Relaxed point defects in ZnSbScZr5 (Immm)

Each is one defect in a periodic cell, named by the atoms that it adds and removes. Nearby atoms may have rearranged, and its site needn't be the most stable one. Unless it was free, the lattice is the bulk crystal's, which may come from another functional.

One Sc vacancy (Sb6Sc5Zn6Zr30), relaxed in r2SCAN+rVV10:
47
Lattice="6.1705 0 -8.7884 6.1705 0 8.7884 -3.0853 -9.3026 4.3942" pbc="T T T"
Zr 4.625 -1.539 -6.589
Zn 3.086 -9.268 -4.366
Zr 3.085 -6.202 -4.363
Zn 3.086 -3.135 -4.366
Sc 6.171 -3.125 -4.394
Sb 6.171 -0.019 -4.394
Zr 7.699 -4.658 -2.189
Zr 1.54 -1.562 -2.195
Zr 4.628 -1.55 -2.197
Zr 7.716 -1.539 -2.199
Zr 1.553 -7.714 -2.103
Zr 4.619 -7.714 -2.102
Zr 1.553 -4.689 -2.103
Zr 4.619 -4.689 -2.102
Zn 6.224 -6.202 0
Sb 3.085 -3.082 0
Zr 6.181 -3.066 -0.003
Sb 9.256 -3.091 0
Zr 1.551 -7.714 2.102
Zr 4.618 -7.714 2.103
Zr 1.551 -4.689 2.102
Zr 4.618 -4.689 2.103
Zr -1.528 -7.746 2.189
Zr 7.698 -7.746 2.189
Zr -1.528 -4.658 2.189
Zr 7.698 -4.657 2.189
Zr 1.543 -1.55 2.197
Zr 4.631 -1.562 2.195
Zr 7.713 -1.55 2.197
Sc 0 -9.278 4.394
Zn 3.085 -9.268 4.366
Sc 6.171 -9.279 4.394
Sb 0 -6.202 4.394
Zr 3.085 -6.202 4.363
Sb 6.171 -6.202 4.394
Zn 3.085 -3.135 4.366
Sc 6.171 -3.125 4.394
Zr 3.095 -0.035 4.391
Sb 6.171 -0.009 4.394
Zr 9.246 -0.035 4.397
Zr 1.528 -7.746 6.6
Zr 4.643 -7.746 6.6
Zr 4.643 -4.657 6.6
Zr 4.628 -1.55 6.591
Sc 3.085 -6.202 8.788
Zn 6.117 -6.202 8.788
Zr 6.16 -3.066 8.791

One Zr vacancy (Sb6Sc6Zn6Zr29), relaxed in r2SCAN+rVV10:
47
Lattice="6.1705 0 -8.7884 6.1705 0 8.7884 -3.0853 -9.3026 4.3942" pbc="T T T"
Sc 6.171 -3.101 -4.394
Sb 6.148 -0.022 -4.372
Zr 3.157 -6.312 -4.326
Zn 3.107 -3.146 -4.344
Zr 1.6 -7.798 -2.201
Zr 1.6 -4.654 -2.203
Zr 4.707 -4.748 -2.15
Zr 4.595 -1.573 -2.186
Zr 7.684 -1.525 -2.164
Zr 6.099 -9.193 -0.069
Zn 12.275 -0.029 -0.059
Sc 3.196 -6.272 -0.047
Zn 0.058 -6.204 -0.029
Sb 3.085 -3.101 0
Zr 6.175 -3.138 0.006
Sb 9.256 -3.101 0
Sc 9.286 -0.011 0.033
Zn 6.237 -6.173 0.059
Zr 1.543 -7.752 2.197
Zr 7.713 -7.752 2.197
Zr -1.514 -4.677 2.164
Zr 4.677 -4.691 2.171
Zr 1.575 -4.629 2.186
Zr 10.739 -1.612 2.248
Zr 1.463 -1.453 2.15
Zr 4.571 -1.548 2.203
Zr 7.674 -1.549 2.181
Zr 4.611 -7.784 2.277
Zr 7.798 -4.647 2.278
Zn 3.063 -3.056 4.344
Zn 3.027 -9.3 4.423
Sc -0.111 -9.232 4.441
Sb 0.023 -6.18 4.372
Zr 3.11 -6.185 4.402
Sb 6.215 -6.217 4.418
Sc 6.171 -3.101 4.394
Zr 9.231 -0.017 4.386
Zr 1.602 -4.59 6.54
Zr 4.543 -1.554 6.511
Zr 4.628 -7.752 6.591
Zr 1.485 -7.706 6.595
Zr 4.667 -4.652 6.607
Zr 7.664 -1.511 6.617
Sb 3.041 -9.287 8.765
Sc 3.055 -6.191 8.755
Zr 6.166 -3.064 8.782
Zr 4.645 -7.72 10.906

One Zn vacancy (Sb6Sc6Zn5Zr30), relaxed in r2SCAN+rVV10:
47
Lattice="6.1705 0 -8.7884 6.1705 0 8.7884 -3.0853 -9.3026 4.3942" pbc="T T T"
Zr 4.606 -1.568 -6.558
Zr 3.085 -6.173 -4.394
Zn 3.085 -3.103 -4.394
Sc 6.168 -3.111 -4.391
Zr 3.085 0 -4.394
Sb 6.17 0 -4.41
Zr 1.52 -7.735 -2.164
Zr 4.65 -7.733 -2.16
Zr 1.543 -4.651 -2.197
Zr 4.632 -4.655 -2.183
Zr 1.565 -1.568 -2.231
Zr 4.631 -1.55 -2.203
Zr 7.71 -1.552 -2.206
Zn 0 -6.2 0
Sc 3.083 -6.192 0.003
Zn 6.171 -6.209 0
Zr 0 -3.13 0
Sb 3.071 -3.084 0.002
Zr 6.171 -3.096 0
Sb 9.27 -3.084 -0.002
Sc 3.124 0 0.002
Zn 6.171 0 0
Sc 9.217 0 -0.002
Zr 1.546 -7.753 2.191
Zr 4.624 -7.751 2.188
Zr -1.52 -7.735 2.164
Zr 7.691 -7.733 2.16
Zr -1.543 -4.651 2.197
Zr 4.628 -4.651 2.197
Zr 7.709 -4.655 2.183
Zr 1.546 -4.647 2.212
Zr 1.564 -1.569 2.234
Zr 4.631 -1.552 2.206
Zr 7.71 -1.55 2.203
Sb -0.014 -6.219 4.396
Zr 3.085 -6.207 4.394
Sb 6.184 -6.219 4.392
Zn 3.085 -3.094 4.394
Sc 6.173 -3.111 4.391
Zr 3.085 0 4.394
Sb 6.171 0 4.41
Zr 1.546 -7.751 6.6
Zr 4.625 -7.753 6.597
Zr 1.543 -4.651 6.591
Zr 4.624 -4.647 6.577
Zr 4.606 -1.569 6.555
Sc 3.088 -6.192 8.785

One Sb vacancy (Sb5Sc6Zn6Zr30), relaxed in r2SCAN+rVV10:
47
Lattice="6.1705 0 -8.7884 6.1705 0 8.7884 -3.0853 -9.3026 4.3942" pbc="T T T"
Zr 3.113 -6.202 -4.398
Zn 3.118 -3.118 -4.395
Sc 6.171 -3.098 -4.394
Zr 1.55 -7.751 -2.208
Zr 4.636 -7.753 -2.196
Zr 1.55 -4.653 -2.208
Zr 4.636 -4.651 -2.196
Zr 7.708 -4.65 -2.193
Zr 4.628 -1.55 -2.197
Zr 7.713 -1.545 -2.182
Sb 3.085 -9.301 0
Zn 0.002 -6.202 0.021
Sc 3.085 -6.202 0
Zn 6.169 -6.202 -0.021
Sb 3.085 -3.102 0
Zr 6.172 -3.098 0.002
Sb 9.256 -3.104 0
Sc 3.085 -0.003 0
Sc 9.256 -0.007 0
Zr -1.537 -7.753 2.193
Zr 1.535 -7.753 2.196
Zr 4.621 -7.751 2.208
Zr 7.72 -7.751 2.205
Zr -1.537 -4.65 2.193
Zr 1.535 -4.651 2.196
Zr 4.621 -4.653 2.208
Zr 7.72 -4.652 2.205
Zr 1.543 -1.55 2.197
Zr 4.628 -1.555 2.213
Zr 7.713 -1.55 2.197
Zr 10.798 -1.545 2.182
Zn -3.053 -9.286 4.393
Zn 3.053 -9.286 4.395
Zr 3.058 -6.202 4.398
Sb 6.171 -6.202 4.394
Zn 3.053 -3.118 4.395
Sc 6.171 -3.094 4.394
Zr 3.087 -0.003 4.396
Zr 9.254 -0.003 4.393
Zr 1.537 -7.753 6.596
Zr 4.621 -7.751 6.583
Zr 4.621 -4.652 6.583
Zr 4.628 -1.55 6.591
Zr 7.713 -1.555 6.576
Sb 3.085 -9.3 8.788
Sc 3.085 -6.202 8.788
Zr 6.169 -3.098 8.787
